Relaxed structures from a DFT study of one HCl molecule in organosilicate glass (SiCOH) with one methyl group to each Si (modelled as Si22C22O33H66)

They can include metastable forms, forms that only their symmetry keeps from distorting, and reference structures, such as a clean host or a free molecule. Many lattices were held, and may come from another functional. Learned potentials proposed many of the starting structures, and made any amorphous part.

A cell of the film with one added HCl (22 C, 1 Cl, 67 H, 33 O and 22 Si atoms), relaxed in r2SCAN+rVV10:
145
Lattice="11.8319 -0.1017 0.5703 -0.1065 12.2159 -0.0664 0.5727 -0.072 11.2829" pbc="T T T"
H 1.625 7.762 0.213
H 6.061 5.298 0.345
H 2.647 6.312 0.346
Si 1.708 0.924 0.48
H 8.914 2.805 0.46
O 9.016 7.9 0.453
H 9.278 0.503 0.569
O 5.228 1.814 0.688
O 11.633 5.077 0.74
H 4.829 6.457 0.841
H 11.336 1.855 0.869
H 8.372 4.426 0.904
C 1.936 6.951 0.878
O 1.145 11.645 0.873
Si 7.35 11.219 1.107
C 5.391 5.574 1.163
H 4.681 4.756 1.328
Si 0.483 5.968 1.425
C 8.959 12.088 1.371
H 9.796 11.389 1.48
O 7.391 9.669 1.594
H 2.456 7.382 1.739
H 3.294 9.669 1.745
O 2.125 1.779 1.801
Si 8.29 8.348 1.821
O 0.09 9.469 1.877
O 6.111 11.943 1.901
Si 5.683 1.248 2.135
Si 1.106 10.7 2.201
H 9.046 0.505 2.326
O 7.401 7.147 2.387
O 0.939 4.86 2.522
C 2.802 10.115 2.616
O 6.866 2.159 2.717
H 9.769 3.411 2.654
Si 6.312 5.984 2.702
O 11.187 6.83 2.668
O 9.414 8.742 2.952
H 3.432 10.947 2.955
O 4.389 1.297 3.124
Si 2.909 1.964 3.196
O 7.096 4.724 3.34
Si 10.974 8.321 3.265
H 2.781 9.373 3.422
H 5.444 9.512 3.424
O 3.02 3.549 3.516
O 0.463 11.532 3.452
C 9.398 3.116 3.64
Si 7.553 3.219 3.761
Si 1.887 4.697 3.828
O 5.295 6.555 3.829
H 9.76 2.103 3.85
H 9.044 10.256 3.911
O 2.692 6.087 4.095
H 6.84 8.914 4.324
O 2.077 1.282 4.392
H 9.852 3.795 4.372
C 5.987 9.596 4.367
H 6.367 10.617 4.44
H 0.556 8.304 4.682
Cl 8.965 11.291 4.702
Si 1.023 0.124 4.854
Si 4.065 6.498 4.88
C 11.316 8.357 5.071
C 0.85 4.252 5.282
H 5.871 2.659 5.476
C 6.957 2.799 5.464
O 3.854 8.005 5.455
H 11.033 9.308 5.531
H 11.998 3.336 5.602
H 0.252 5.112 5.603
H 10.773 7.556 5.582
H 10.778 1.372 5.715
H 7.41 1.857 5.799
Si 4.932 9.194 5.801
O 1.681 11.334 5.803
H 4.451 4.278 5.874
H 4.007 1.269 6.068
H 1.463 3.926 6.128
H 7.209 3.572 6.197
C 4.39 5.304 6.248
C 11.446 0.773 6.338
H 8.427 7.616 6.295
O 4.121 10.494 6.29
H 7.419 6.175 6.404
H 9.178 6.018 6.497
H 10.849 -0.01 6.814
H 5.329 5.529 6.765
C 8.327 6.645 6.791
Si 2.921 11.414 6.879
H 3.591 5.343 6.994
O 5.86 8.679 7.043
C 3.678 0.927 7.053
H 11.845 1.42 7.129
H 7.184 11.515 7.07
H 2.929 1.635 7.429
H 9.497 3.173 7.51
H 4.542 0.946 7.723
H 1.637 5.689 7.937
H 8.387 10.494 7.857
C 7.792 11.407 7.975
H 8.586 0.041 8.088
H 8.132 2.442 8.372
H 1.92 9.751 8.396
C 9.155 2.818 8.489
H 3.339 7.888 8.509
C 2.358 10.749 8.505
Si 8.29 6.837 8.626
H 4.436 3.035 8.725
H 1.744 4.098 8.708
Si 5.721 8.535 8.659
H 9.794 1.975 8.776
C 1.688 5.174 8.902
H 1.598 11.395 8.956
H 4.376 6.57 9.085
C 4.195 7.647 9.146
O 9.622 7.643 9.09
O 7.009 7.681 9.155
H 11.436 9.985 9.228
H 3.195 10.686 9.208
O 5.736 10.01 9.35
O 8.24 5.379 9.351
H 2.609 5.482 9.398
Si 6.718 11.304 9.459
H 5.87 3.58 9.609
O 5.92 0.435 9.653
C 4.889 3.103 9.717
Si 9.242 4.15 9.769
O 10.774 4.719 9.794
H 0.52 1.085 10.06
H 3.929 7.889 10.176
C 10.982 9.835 10.212
H 4.273 3.769 10.332
H 10.098 10.479 10.268
Si 10.485 8.08 10.394
Si 5.048 1.467 10.55
H 1.229 2.658 10.494
Si 12.029 5.48 10.466
O 11.783 7.096 10.474
O 3.603 0.76 10.818
O 7.618 11.16 10.799
C 0.902 1.692 10.888
H 11.7 10.151 10.975
H 7.791 3.178 11.534
C 8.815 3.549 11.454

A cell of the film with one added HCl (22 C, 1 Cl, 67 H, 33 O and 22 Si atoms), relaxed in r2SCAN+rVV10:
145
Lattice="11.8319 -0.1017 0.5703 -0.1065 12.2159 -0.0664 0.5727 -0.072 11.2829" pbc="T T T"
O 0.001 5.101 0.153
H 1.806 7.695 0.215
O 8.758 7.781 0.448
Si 1.532 1 0.482
O 5.047 1.729 0.636
H 8.567 3.405 0.607
H 2.804 6.263 0.553
H 5.049 6.291 0.618
O 1.181 11.655 0.811
C 5.664 5.439 0.928
H 5.026 4.549 0.978
C 2.038 6.931 0.963
H 11.051 1.643 1.122
Si 7.252 11.177 1.291
Si 0.535 5.975 1.421
H 9.687 11.409 1.518
O 7.201 9.587 1.613
O 0.038 9.492 1.747
H 8.972 0.751 1.816
O 1.997 1.821 1.81
H 2.47 7.427 1.838
H 3.265 9.656 1.765
Si 8.157 8.303 1.863
O 5.917 11.875 1.941
C 8.808 11.896 1.955
Si 5.537 1.206 2.085
Si 1.062 10.698 2.123
O 11.15 6.852 2.438
O 7.264 7.165 2.55
O 6.778 2.097 2.571
O 0.871 4.951 2.636
Si 6.439 5.769 2.561
C 2.738 10.11 2.611
H 9.863 2.851 2.911
O 9.372 8.718 2.86
O 7.485 4.602 2.986
H 3.35 10.953 2.953
H 8.863 11.747 3.039
O 4.279 1.32 3.107
Si 10.931 8.312 3.115
Si 2.799 1.988 3.196
O 0.376 11.548 3.346
H 2.703 9.381 3.427
Si 7.513 3.108 3.634
O 2.935 3.558 3.554
O 5.316 5.828 3.724
C 9.3 2.681 3.835
Si 1.855 4.741 3.905
H 9.451 1.643 4.144
H 5.654 10.671 4.078
O 2.725 6.091 4.173
O 1.982 1.284 4.389
H 0.614 7.91 4.359
H 9.733 3.337 4.599
H 7.015 9.651 4.569
Si 0.979 0.058 4.779
Si 4.222 6.377 4.772
O 4.381 7.984 4.895
C 11.428 8.219 4.881
C 6.153 10.217 4.939
H 5.488 3.127 5.022
C 6.557 2.988 5.216
C 0.826 4.305 5.368
H 10.766 7.553 5.443
H 11.434 9.187 5.385
H 4.473 0.58 5.615
H 6.532 11.016 5.586
O 1.717 11.217 5.603
H 6.685 1.994 5.663
H 11.984 3.377 5.693
H 10.801 1.329 5.776
Si 5.011 9.12 5.87
H 6.864 3.73 5.957
H 1.431 4 6.226
H 12.048 5.063 6.239
C 11.411 0.614 6.331
H 8.156 7.245 6.302
H 4.118 4.492 6.368
C 4.399 5.55 6.412
H 7.658 5.57 6.546
O 3.786 9.925 6.549
C 4.051 0.539 6.625
H 9.373 5.984 6.57
H 10.658 12.022 6.619
H 3.488 1.466 6.78
H 5.425 5.614 6.784
Si 2.878 11.253 6.762
C 8.376 6.332 6.862
Cl 9.212 9.797 6.915
H 3.756 6.039 7.15
O 5.781 8.365 7.092
H 11.818 1.132 7.208
H 10.024 3.833 7.183
H 4.876 0.513 7.345
H 7.548 0.177 7.449
H 8.471 3.027 7.454
H 9.976 2.211 7.871
C 9.472 3.18 7.866
H 1.618 5.837 7.895
H 9.441 8.938 7.881
H 8.997 -0.015 8.442
H 4.674 2.622 8.413
C 2.076 11.114 8.415
C 7.938 0.253 8.469
H 1.589 10.138 8.501
H 1.314 11.886 8.568
H 2.078 4.347 8.738
Si 8.29 6.619 8.682
Si 5.928 8.515 8.704
H 7.86 1.296 8.784
C 1.784 5.393 8.881
O 6.628 9.939 9.034
O 9.505 7.659 9.084
H 6.213 2.975 9.209
O 6.902 7.295 9.162
H 3.554 8.962 9.201
H 2.803 11.204 9.227
C 5.154 2.758 9.385
H 2.622 5.914 9.351
H 11.332 9.931 9.41
O 8.471 5.251 9.53
Si 9.455 3.936 9.553
H 4.031 7.306 9.619
C 4.353 8.35 9.625
Si 6.892 11.428 9.586
O 10.978 4.443 9.841
O 5.552 -0.079 9.929
H 4.721 3.649 9.855
C 10.883 9.729 10.387
Si 4.909 1.306 10.494
Si 12.099 5.411 10.479
O 11.586 6.959 10.528
Si 10.33 7.984 10.476
H 10.025 10.402 10.494
O 3.324 1.032 10.696
H 0.708 2.639 10.68
H 4.495 8.645 10.67
H 12.019 0.888 10.823
H 9.445 1.883 10.916
H 7.84 2.636 10.93
C 8.914 2.841 10.936
O 7.746 11.336 10.967
C 0.564 1.626 11.061
H 11.622 9.971 11.157
H 6.989 5.209 11.432

A cell of the film with one added HCl (22 C, 1 Cl, 67 H, 33 O and 22 Si atoms), relaxed in r2SCAN+rVV10:
145
Lattice="11.8319 -0.1017 0.5703 -0.1065 12.2159 -0.0664 0.5727 -0.072 11.2829" pbc="T T T"
H 1.669 7.497 0.116
Si 1.681 0.875 0.402
O 8.774 7.689 0.404
H 2.667 6.069 0.461
H 10.894 9.848 0.501
O 5.095 1.889 0.679
H 8.306 4.093 0.781
O 11.658 4.823 0.788
O 1.289 11.564 0.815
H 11.239 1.664 0.861
H 4.787 6.58 0.902
C 1.925 6.757 0.877
H 4.839 4.819 1.133
C 5.448 5.73 1.095
Si 7.324 11.263 1.092
H 9.756 11.608 1.31
Si 0.427 5.85 1.427
O 7.317 9.669 1.415
H 8.966 0.896 1.667
O 2.076 1.795 1.692
H 2.391 7.278 1.719
H 3.406 9.572 1.716
Si 8.216 8.368 1.772
O 0.21 9.364 1.779
O 5.996 11.943 1.787
C 8.855 12.032 1.761
Si 5.585 1.251 2.082
Si 1.211 10.598 2.126
O 11.088 6.789 2.426
O 7.313 7.297 2.548
H 9.769 3.164 2.615
C 2.896 10.017 2.578
O 6.789 2.13 2.673
O 0.801 4.903 2.694
Si 6.361 5.989 2.667
O 9.461 8.813 2.717
H 8.912 11.85 2.84
H 3.517 10.852 2.925
O 7.297 4.721 3.025
O 4.301 1.281 3.083
Si 2.834 1.986 3.103
Si 10.961 8.274 3.077
O 0.518 11.434 3.345
O 2.975 3.568 3.431
H 2.863 9.277 3.385
C 9.353 2.939 3.604
Si 7.529 3.231 3.635
H 6.015 9.897 3.677
H 9.607 1.905 3.851
Si 1.887 4.713 3.885
O 5.371 6.238 3.923
O 2.73 6.091 4.122
O 1.961 1.333 4.284
H 9.856 3.602 4.318
H 0.535 7.984 4.436
H 7.066 8.769 4.542
Si 0.976 0.109 4.722
C 6.402 9.628 4.665
Si 4.112 6.501 4.897
C 11.317 8.174 4.866
H 6.995 10.471 5.038
H 5.666 3.173 5.212
H 0.272 3.437 5.217
O 4.033 8.089 5.236
C 6.753 3.084 5.31
H 10.942 1.577 5.409
C 0.981 4.243 5.417
H 10.692 7.426 5.359
H 11.173 9.128 5.373
O 1.681 11.422 5.724
H 6.966 2.108 5.76
H 0.417 5.104 5.797
Si 5.029 9.252 5.818
H 10.446 -0.009 6.006
C 11.264 0.716 5.998
H 4.005 1.377 5.975
H 7.096 3.86 6.002
O 4.165 10.589 6.068
H 1.658 3.903 6.206
H 4.174 4.455 6.295
H 8.516 7.78 6.325
H 9.162 6.133 6.449
H 7.414 6.408 6.424
C 4.3 5.53 6.456
Si 2.969 11.473 6.735
C 8.366 6.802 6.795
H 5.292 5.684 6.895
C 3.708 0.99 6.955
H 11.425 1.055 7.027
H 6.924 11.861 7.106
H 3.562 5.849 7.196
O 5.639 8.71 7.229
H 9.408 3.414 7.275
H 2.952 1.663 7.377
H 4.586 1.007 7.607
Cl 10.826 10.166 7.6
H 8.105 10.622 7.559
H 8.567 0.106 7.929
C 7.664 11.574 7.864
H 1.529 5.574 7.967
H 8.019 2.631 8.054
H 10.298 9.092 8.136
C 9.054 2.957 8.207
H 2.048 9.729 8.183
C 2.449 10.736 8.346
H 9.662 2.064 8.388
Si 8.369 6.942 8.632
H 4.409 3.114 8.675
H 1.899 4.051 8.783
Si 5.752 8.624 8.843
H 1.653 11.338 8.795
C 1.679 5.11 8.946
O 9.729 7.755 9.089
H 3.273 10.688 9.065
O 7.109 7.793 9.179
H 3.373 8.04 9.174
O 8.362 5.485 9.345
H 2.553 5.573 9.41
H 4.457 6.67 9.506
O 5.859 10.115 9.485
Si 6.789 11.453 9.474
H 5.815 3.677 9.594
Si 9.2 4.104 9.648
C 4.335 7.753 9.606
O 5.935 0.542 9.664
C 4.839 3.186 9.677
O 10.785 4.469 9.822
H 12.011 9.79 10.114
H 1 2.424 10.336
H 4.195 3.84 10.276
Si 4.988 1.548 10.506
Si 12.002 5.257 10.529
H 10.392 10.386 10.497
O 11.673 6.853 10.599
Si 10.472 7.94 10.554
H 12.206 0.674 10.679
O 3.542 0.823 10.687
H 4.304 7.986 10.673
C 0.769 1.485 10.845
C 11.142 9.63 10.752
O 7.793 11.407 10.759
C 8.621 3.364 11.227
H 7.545 3.182 11.269
H 9.127 2.403 11.386
H 6.714 5.579 11.533

A cell of the film (22 C, 66 H, 33 O and 22 Si atoms), relaxed in r2SCAN+rVV10:
143
Lattice="11.8319 -0.1017 0.5703 -0.1065 12.2159 -0.0664 0.5727 -0.072 11.2829" pbc="T T T"
H 1.697 7.789 0.319
H 8.155 3.549 0.445
Si 1.727 0.982 0.451
O 5.214 1.931 0.643
H 2.683 6.332 0.571
H 4.859 6.32 0.711
O 1.099 11.681 0.677
H 11.345 1.889 0.838
O 11.669 5.161 0.868
C 5.525 5.496 0.983
C 1.96 7.009 1.039
H 4.928 4.583 1.087
Si 7.368 11.323 1.2
O 7.228 9.731 1.47
H 9.809 11.471 1.464
Si 0.475 6.063 1.568
H 3.221 9.741 1.616
H 9.14 0.836 1.749
Si 8.135 8.423 1.751
O 2.143 1.698 1.855
H 2.456 7.477 1.893
O 6.054 12.03 1.871
C 8.94 11.983 1.89
Si 1.029 10.769 2.028
Si 5.698 1.362 2.079
O 11.827 9.443 2.321
O 7.181 7.315 2.399
Si 6.42 5.893 2.539
C 2.722 10.193 2.479
O 6.953 2.219 2.589
H 9.972 3.132 2.627
O 0.885 4.957 2.688
O 11.164 6.932 2.766
O 9.306 8.81 2.802
H 3.348 11.032 2.81
O 7.537 4.774 2.897
H 8.978 11.841 2.976
O 4.463 1.445 3.126
Si 2.927 1.946 3.243
Si 10.844 8.466 3.192
O 0.379 11.691 3.213
H 2.712 9.461 3.293
C 9.521 2.957 3.611
Si 7.705 3.297 3.568
O 2.921 3.522 3.597
O 5.413 5.978 3.808
H 9.753 1.933 3.917
Si 1.893 4.746 3.94
O 2.79 6.091 4.148
H 6.046 10.469 4.055
H 10.011 3.647 4.308
O 2.202 1.135 4.439
Si 1.029 0.029 4.707
H 0.315 8.76 4.69
H 7.157 9.23 4.655
Si 4.242 6.438 4.818
O 4.298 8.051 5.005
C 11.084 8.682 5
C 6.417 9.978 4.96
H 5.788 3.324 5.085
C 6.867 3.196 5.218
H 10.68 9.637 5.351
O 1.538 10.986 5.442
C 0.919 4.376 5.457
H 10.584 7.879 5.55
H 6.923 10.73 5.576
H 11.005 1.499 5.717
H 7.029 2.213 5.676
H 0.331 5.25 5.759
H 12.057 3.447 5.851
H 7.219 3.962 5.915
Si 5.033 9.209 5.89
C 11.485 0.668 6.239
H 1.564 4.097 6.295
H 4.185 4.492 6.33
O 3.94 10.34 6.289
H 10.715 -0.082 6.449
C 4.386 5.564 6.437
H 9.15 6.219 6.394
H 7.382 6.252 6.397
H 8.288 7.762 6.354
H 1.969 8.042 6.383
Si 2.371 10.444 6.737
C 8.275 6.753 6.779
H 5.376 5.676 6.887
H 9.94 4.091 7.064
H 3.661 5.973 7.147
H 11.858 1.04 7.2
C 1.716 8.761 7.171
H 7.938 0.241 7.317
O 5.546 8.497 7.262
H 0.625 8.762 7.274
H 8.697 2.892 7.444
H 2.721 0.439 7.832
H 10.393 2.567 7.823
C 9.626 3.345 7.801
H 9.015 11.357 7.979
H 1.63 5.832 8.057
H 2.136 8.394 8.113
C 2.233 11.682 8.1
C 8.428 -0.036 8.255
H 1.194 11.816 8.418
H 9.016 0.818 8.599
H 4.399 2.841 8.562
Si 8.305 6.844 8.624
Si 5.9 8.713 8.833
H 1.974 4.325 8.916
C 1.759 5.39 9.05
O 9.624 7.707 9.045
O 6.551 10.181 9.022
H 2.813 11.398 8.982
O 6.979 7.565 9.22
H 5.832 3.538 9.335
O 8.364 5.372 9.316
H 11.483 10.015 9.376
C 4.871 3.049 9.528
Si 9.417 4.124 9.464
H 2.633 5.855 9.514
Si 7.117 11.625 9.461
O 5.977 0.44 9.679
H 3.922 7.592 9.755
H 3.722 9.355 9.806
O 10.868 4.703 9.923
C 4.44 8.538 9.932
H 0.693 1.436 9.954
H 4.242 3.769 10.063
C 10.959 9.861 10.325
Si 10.396 8.115 10.421
H 10.118 10.559 10.358
Si 5.073 1.503 10.504
H 7.846 2.528 10.531
Si 12.054 5.556 10.597
O 11.694 7.146 10.59
H 1.295 2.911 10.746
O 3.636 0.809 10.812
C 8.822 2.962 10.765
C 0.976 1.879 10.914
H 9.533 2.137 10.893
O 7.897 11.517 10.881
H 4.771 8.544 10.976
H 11.656 10.105 11.133
H 6.799 5.283 11.436
O 9.371 7.825 11.657

A cell of the film (22 C, 66 H, 33 O and 22 Si atoms), relaxed in r2SCAN+rVV10:
143
Lattice="11.8319 -0.1017 0.5703 -0.1065 12.2159 -0.0664 0.5727 -0.072 11.2829" pbc="T T T"
H 6.004 5.257 0.281
H 1.618 7.701 0.26
Si 1.671 0.929 0.398
H 2.584 6.231 0.502
O 5.138 1.82 0.664
H 11.207 1.628 0.82
H 8.297 4.144 0.804
O 1.19 11.625 0.777
O 11.57 5.08 0.851
H 4.717 6.319 0.856
C 1.881 6.921 0.979
C 5.352 5.472 1.133
Si 7.275 11.225 1.14
H 4.709 4.604 1.313
H 9.723 11.449 1.325
O 7.195 9.621 1.387
Si 0.396 5.997 1.536
H 9.004 0.78 1.677
O 2.073 1.799 1.717
Si 8.17 8.354 1.662
H 3.283 9.6 1.673
H 2.395 7.383 1.826
O 0.037 9.478 1.757
C 8.85 11.919 1.79
O 5.98 11.917 1.877
Si 5.586 1.237 2.105
Si 1.099 10.664 2.091
O 7.307 7.158 2.282
C 2.778 10.051 2.533
H 9.779 3.205 2.584
Si 6.329 5.914 2.624
O 6.793 2.121 2.68
O 0.819 4.918 2.678
O 11.102 6.883 2.735
O 9.313 8.807 2.72
H 3.408 10.882 2.877
H 8.925 11.75 2.87
O 4.295 1.304 3.095
Si 2.822 1.992 3.131
O 7.256 4.695 3.144
Si 10.831 8.427 3.164
H 2.745 9.316 3.345
O 0.457 11.51 3.334
O 2.961 3.571 3.464
C 9.387 2.933 3.571
Si 7.556 3.185 3.667
H 6.016 9.808 3.654
H 9.673 1.897 3.774
O 5.361 6.354 3.848
Si 1.875 4.726 3.893
O 2.724 6.099 4.121
O 1.95 1.334 4.315
H 9.893 3.578 4.3
H 7.033 8.622 4.48
C 6.421 9.516 4.627
H 0.27 8.744 4.692
Si 0.999 0.082 4.75
Si 4.118 6.515 4.867
C 11.041 8.638 4.982
H 7.074 10.324 4.975
H 0.264 3.429 5.207
H 5.783 2.947 5.347
O 4.005 8.089 5.263
H 10.603 9.58 5.326
C 6.878 2.934 5.373
C 0.949 4.255 5.416
H 10.557 7.821 5.524
H 10.712 1.233 5.624
O 1.754 11.326 5.654
H 7.184 1.962 5.776
H 0.359 5.103 5.782
Si 5.057 9.216 5.814
H 3.993 1.369 5.961
H 7.211 3.708 6.071
H 4.286 4.408 6.147
O 4.258 10.596 6.058
C 11.347 0.578 6.226
H 1.622 3.936 6.218
H 8.342 7.642 6.246
C 4.35 5.477 6.376
H 9.11 6.05 6.372
H 7.349 6.196 6.403
H 10.632 11.947 6.496
C 8.279 6.666 6.736
Si 3.017 11.432 6.701
H 5.32 5.658 6.849
C 3.691 0.97 6.934
H 11.655 1.137 7.116
H 3.579 5.707 7.118
H 7.225 11.608 7.091
O 5.656 8.671 7.224
H 2.912 1.621 7.348
H 9.626 3.387 7.338
H 4.559 1.005 7.599
H 8.449 10.592 7.874
C 7.858 11.51 7.981
H 8.653 0.142 8.069
H 8.267 2.536 8.093
H 1.62 5.647 8.051
H 2.115 9.67 8.166
C 9.273 2.933 8.271
C 2.499 10.687 8.31
H 9.931 2.088 8.5
Si 8.357 6.852 8.57
H 4.414 3.091 8.684
Si 5.788 8.584 8.837
H 1.701 11.276 8.774
H 1.857 4.12 8.91
C 1.713 5.197 9.045
O 9.745 7.612 8.952
H 3.33 10.655 9.022
O 7.143 7.753 9.154
H 3.406 8.028 9.245
H 11.51 9.977 9.249
O 8.293 5.4 9.307
H 5.876 3.607 9.537
H 2.607 5.608 9.518
H 4.488 6.633 9.466
O 5.903 10.08 9.467
Si 6.809 11.43 9.492
O 5.917 0.496 9.612
C 4.382 7.712 9.621
C 4.886 3.155 9.667
Si 9.273 4.136 9.676
O 10.797 4.692 9.857
H 0.498 1.05 9.961
C 11.006 9.817 10.208
H 10.137 10.482 10.243
H 4.295 3.839 10.286
Si 10.479 8.063 10.336
Si 5.01 1.515 10.494
H 1.015 2.651 10.541
O 11.766 7.085 10.547
Si 12.019 5.47 10.567
O 3.545 0.829 10.7
H 4.402 7.897 10.698
C 0.799 1.624 10.845
O 7.745 11.442 10.823
H 11.7 10.096 11.008
H 7.714 3.014 11.266
C 8.749 3.363 11.261
H 9.393 2.499 11.47
O 9.436 7.806 11.564
